Relaxed structures from a DFT study of Zr on Si's site next to interstitial H in SiO2 (P3221)

They can include metastable forms, forms that only their symmetry keeps from distorting, and reference structures, such as a clean host or a free molecule. Many lattices were held, and may come from another functional. Learned potentials proposed many of the starting structures, and made any amorphous part.

A supercell with the defect (1 H, 48 O, 23 Si and 1 Zr atoms, charge -1), relaxed in r2SCAN:
73
Lattice="0 -8.5203 -5.416 0 8.5203 -5.416 9.8384 0 -5.416" pbc="T T T"
O 8.209 0.59 -13.884
O 8.699 3.141 -13.346
O 6.344 -1.128 -13.235
Si 9.744 -4.284 -12.673
Si 7.326 0.02 -12.651
Si 9.625 4.257 -12.646
O 8.814 -3.133 -12.031
O 6.485 1.188 -11.992
O 8.73 5.426 -11.999
H 4.687 2.348 -11.728
O 8.338 -0.607 -11.56
O 3.248 -0.597 -11.533
O 6.158 3.934 -11.189
Si 8.783 -1.991 -10.889
Si 3.798 -1.949 -10.847
Si 6.165 2.334 -10.842
Si 8.667 6.507 -10.8
O 5.268 -1.664 -10.252
O 7.636 -6.051 -10.228
O 2.77 2.505 -10.153
O 7.68 2.324 -10.124
O 2.804 -2.428 -9.665
O 7.754 -2.412 -9.73
O 0.291 1.808 -9.719
O 5.261 1.773 -9.56
O 7.685 6.019 -9.618
Si 8.666 -6.517 -9.078
Si 6.271 -2.256 -9.112
Si 1.328 -2.276 -9.042
Si 8.702 1.92 -8.997
Si 3.78 1.996 -8.99
Si 6.217 6.302 -9.01
O 5.766 -3.678 -8.614
O 0.805 -3.68 -8.455
O 5.648 4.935 -8.377
O 8.254 0.546 -8.276
O 3.208 0.63 -8.334
O 3.359 -5.415 -8.197
O 6.316 -1.191 -7.882
O 3.777 3.152 -7.859
O 1.385 -1.207 -7.838
O 8.821 3.059 -7.841
Si 2.231 0.007 -7.203
Si 7.217 -0.043 -7.195
Si 4.74 4.273 -7.224
Zr 4.692 -4.402 -7.107
O 1.123 1.087 -6.723
O 1.401 -7.333 -6.597
O 6.241 1.093 -6.587
O 3.819 5.401 -6.538
O 3.585 -2.962 -6.391
O 0.862 -4.83 -6.073
O 0.675 3.593 -6.057
O 5.694 3.614 -6.104
O 8.101 -0.631 -5.977
O 3.12 -0.47 -5.932
Si 1.194 2.166 -5.517
Si 1.336 -6.227 -5.43
Si 6.168 2.229 -5.433
Si 3.693 -1.836 -5.267
O 2.747 2.251 -5.122
O 0.398 -1.792 -4.799
O 0.308 6.748 -4.776
O 5.214 -1.635 -4.733
O 5.153 1.759 -4.262
O 0.337 1.691 -4.235
O 2.818 -2.327 -3.992
Si 3.6 1.909 -3.79
Si 1.284 -2.228 -3.521
O 3.143 0.507 -3.102
O 0.77 -3.641 -2.94
O 1.215 -1.118 -2.345
Si 2.268 0.005 -1.839

A supercell with the defect (1 H, 48 O, 23 Si and 1 Zr atoms, charge -1), relaxed in HSE06:
73
Lattice="0 -8.5203 -5.416 0 8.5203 -5.416 9.8384 0 -5.416" pbc="T T T"
O 8.204 0.608 -13.877
O 8.705 3.152 -13.353
O 6.345 -1.115 -13.243
Si 9.755 -4.286 -12.672
Si 7.326 0.024 -12.652
Si 9.629 4.257 -12.643
O 8.826 -3.145 -12.021
O 6.488 1.181 -11.978
O 8.735 5.414 -11.983
H 4.685 2.344 -11.73
O 8.342 -0.62 -11.579
O 3.254 -0.612 -11.549
O 6.162 3.92 -11.191
Si 3.791 -1.957 -10.85
Si 8.777 -1.995 -10.892
Si 6.163 2.328 -10.837
Si 8.659 6.5 -10.795
O 7.625 -6.042 -10.219
O 5.251 -1.669 -10.243
O 7.665 2.318 -10.103
O 2.76 2.498 -10.142
O 2.787 -2.428 -9.681
O 7.736 -2.411 -9.748
O 0.276 1.813 -9.731
O 5.25 1.77 -9.567
O 7.67 6.02 -9.621
Si 8.66 -6.506 -9.079
Si 6.265 -2.247 -9.113
Si 1.323 -2.271 -9.044
Si 8.704 1.923 -8.994
Si 3.778 1.997 -8.989
Si 6.209 6.31 -9.006
O 5.771 -3.659 -8.59
O 0.809 -3.671 -8.448
O 5.648 4.948 -8.366
O 3.216 0.636 -8.323
O 8.272 0.552 -8.264
O 3.397 -5.406 -8.207
O 6.325 -1.173 -7.898
O 3.784 3.158 -7.867
O 1.396 -1.201 -7.848
O 8.835 3.064 -7.847
Si 2.238 0.005 -7.204
Si 7.228 -0.041 -7.199
Si 4.743 4.272 -7.224
Zr 4.706 -4.403 -7.099
O 1.133 1.08 -6.72
O 1.412 -7.343 -6.586
O 6.26 1.095 -6.588
O 3.821 5.388 -6.53
O 3.602 -2.975 -6.38
O 0.876 -4.841 -6.084
O 0.682 3.583 -6.069
O 5.695 3.605 -6.112
O 8.099 -0.646 -5.985
O 3.12 -0.483 -5.938
Si 1.193 2.161 -5.52
Si 1.335 -6.233 -5.428
Si 6.169 2.225 -5.438
Si 3.688 -1.843 -5.266
O 2.739 2.25 -5.113
O 0.38 -1.789 -4.788
O 0.291 6.749 -4.763
O 5.2 -1.636 -4.721
O 5.149 1.747 -4.282
O 0.325 1.693 -4.249
O 2.802 -2.327 -4.002
Si 3.607 1.912 -3.793
Si 1.276 -2.22 -3.52
O 3.144 0.519 -3.097
O 0.766 -3.627 -2.931
O 1.22 -1.108 -2.353
Si 2.275 0.005 -1.841

A supercell with the defect (1 H, 48 O, 23 Si and 1 Zr atoms, charge -1), relaxed in PBEsol:
73
Lattice="0 -8.5203 -5.416 0 8.5203 -5.416 9.8384 0 -5.416" pbc="T T T"
O 8.21 0.563 -13.898
O 8.684 3.127 -13.329
O 6.334 -1.149 -13.215
Si 9.729 -4.283 -12.677
Si 7.316 0.02 -12.649
Si 9.621 4.256 -12.647
O 8.794 -3.116 -12.052
O 6.459 1.206 -12.024
O 8.72 5.443 -12.022
H 4.677 2.364 -11.702
O 3.243 -0.577 -11.508
O 8.329 -0.582 -11.532
O 6.161 3.967 -11.193
Si 8.784 -1.985 -10.886
Si 6.156 2.353 -10.854
Si 3.803 -1.944 -10.842
Si 8.674 6.514 -10.802
O 5.288 -1.655 -10.263
O 7.654 -6.046 -10.243
O 7.692 2.332 -10.159
O 2.788 2.517 -10.176
O 7.774 -2.432 -9.708
O 0.311 1.795 -9.701
O 2.826 -2.44 -9.642
O 7.705 6.007 -9.607
O 5.282 1.775 -9.545
Si 8.67 -6.528 -9.076
Si 6.274 -2.269 -9.109
Si 1.333 -2.282 -9.039
Si 8.696 1.917 -9.007
Si 3.784 1.993 -8.995
Si 6.222 6.293 -9.012
O 5.754 -3.701 -8.625
O 0.803 -3.7 -8.471
O 3.205 0.611 -8.356
O 5.644 4.911 -8.398
O 8.245 0.527 -8.298
O 3.36 -5.429 -8.163
O 6.301 -1.212 -7.861
O 1.369 -1.217 -7.819
O 3.754 3.142 -7.843
O 8.793 3.053 -7.833
Si 2.227 0.01 -7.204
Si 7.208 -0.044 -7.196
Si 4.731 4.272 -7.226
Zr 4.691 -4.39 -7.103
O 1.116 1.103 -6.733
O 1.379 -7.325 -6.616
O 6.222 1.102 -6.603
O 3.803 5.415 -6.554
O 3.58 -2.951 -6.407
O 0.849 -4.813 -6.059
O 5.693 3.633 -6.089
O 8.101 -0.609 -5.962
O 0.677 3.617 -6.038
O 3.125 -0.448 -5.921
Si 1.199 2.177 -5.511
Si 1.336 -6.222 -5.433
Si 6.17 2.232 -5.432
Si 3.699 -1.828 -5.268
O 2.763 2.269 -5.121
O 0.416 -1.785 -4.814
O 0.329 6.758 -4.792
O 5.232 -1.622 -4.745
O 0.35 1.686 -4.22
O 5.169 1.748 -4.246
O 2.837 -2.339 -3.981
Si 3.607 1.904 -3.778
Si 1.29 -2.238 -3.523
O 3.147 0.482 -3.11
O 0.773 -3.666 -2.961
O 1.204 -1.136 -2.33
Si 2.261 0 -1.836

A supercell with the defect (1 H, 48 O, 23 Si and 1 Zr atoms, charge -1), relaxed in RPBE:
73
Lattice="0 -8.5203 -5.416 0 8.5203 -5.416 9.8384 0 -5.416" pbc="T T T"
O 8.202 0.549 -13.907
O 8.678 3.119 -13.313
O 6.318 -1.163 -13.211
Si 9.701 -4.284 -12.677
Si 7.302 0.014 -12.651
Si 9.626 4.256 -12.647
O 8.758 -3.113 -12.055
O 6.425 1.201 -12.045
O 8.721 5.456 -12.038
H 4.685 2.385 -11.685
O 3.233 -0.564 -11.482
O 8.319 -0.569 -11.519
O 6.178 3.977 -11.196
Si 8.781 -1.98 -10.883
Si 6.155 2.356 -10.863
Si 3.805 -1.941 -10.833
Si 8.685 6.522 -10.806
O 7.674 -6.033 -10.253
O 5.301 -1.643 -10.269
O 7.711 2.323 -10.192
O 2.793 2.536 -10.188
O 7.791 -2.428 -9.681
O 0.325 1.779 -9.682
O 2.841 -2.46 -9.622
O 7.726 5.998 -9.6
O 5.293 1.773 -9.538
Si 8.674 -6.533 -9.072
Si 6.277 -2.27 -9.104
Si 1.335 -2.287 -9.036
Si 8.692 1.909 -9.014
Si 3.783 1.994 -9
Si 6.23 6.28 -9.019
O 5.761 -3.716 -8.648
O 0.784 -3.707 -8.475
O 3.204 0.597 -8.38
O 5.645 4.891 -8.414
O 8.23 0.511 -8.315
O 3.34 -5.436 -8.143
O 1.353 -1.217 -7.812
O 6.275 -1.222 -7.839
O 8.757 3.049 -7.833
O 3.74 3.136 -7.834
Si 2.226 0.014 -7.21
Si 7.196 -0.044 -7.193
Si 4.726 4.273 -7.226
Zr 4.693 -4.385 -7.104
O 1.119 1.118 -6.736
O 1.358 -7.326 -6.622
O 6.207 1.109 -6.602
O 3.792 5.424 -6.561
O 3.562 -2.939 -6.428
O 5.697 3.65 -6.081
O 0.823 -4.807 -6.049
O 8.106 -0.592 -5.955
O 0.687 3.638 -6.023
O 3.137 -0.432 -5.924
Si 1.21 2.188 -5.503
Si 1.33 -6.22 -5.432
Si 6.176 2.244 -5.425
Si 3.707 -1.824 -5.279
O 2.78 2.284 -5.117
O 0.43 -1.786 -4.831
O 5.251 -1.625 -4.767
O 0.349 6.771 -4.805
O 0.363 1.682 -4.207
O 5.188 1.756 -4.22
O 2.854 -2.35 -3.984
Si 3.614 1.903 -3.765
Si 1.299 -2.249 -3.532
O 3.162 0.471 -3.101
O 0.784 -3.688 -2.976
O 1.2 -1.147 -2.331
Si 2.256 -0.003 -1.83
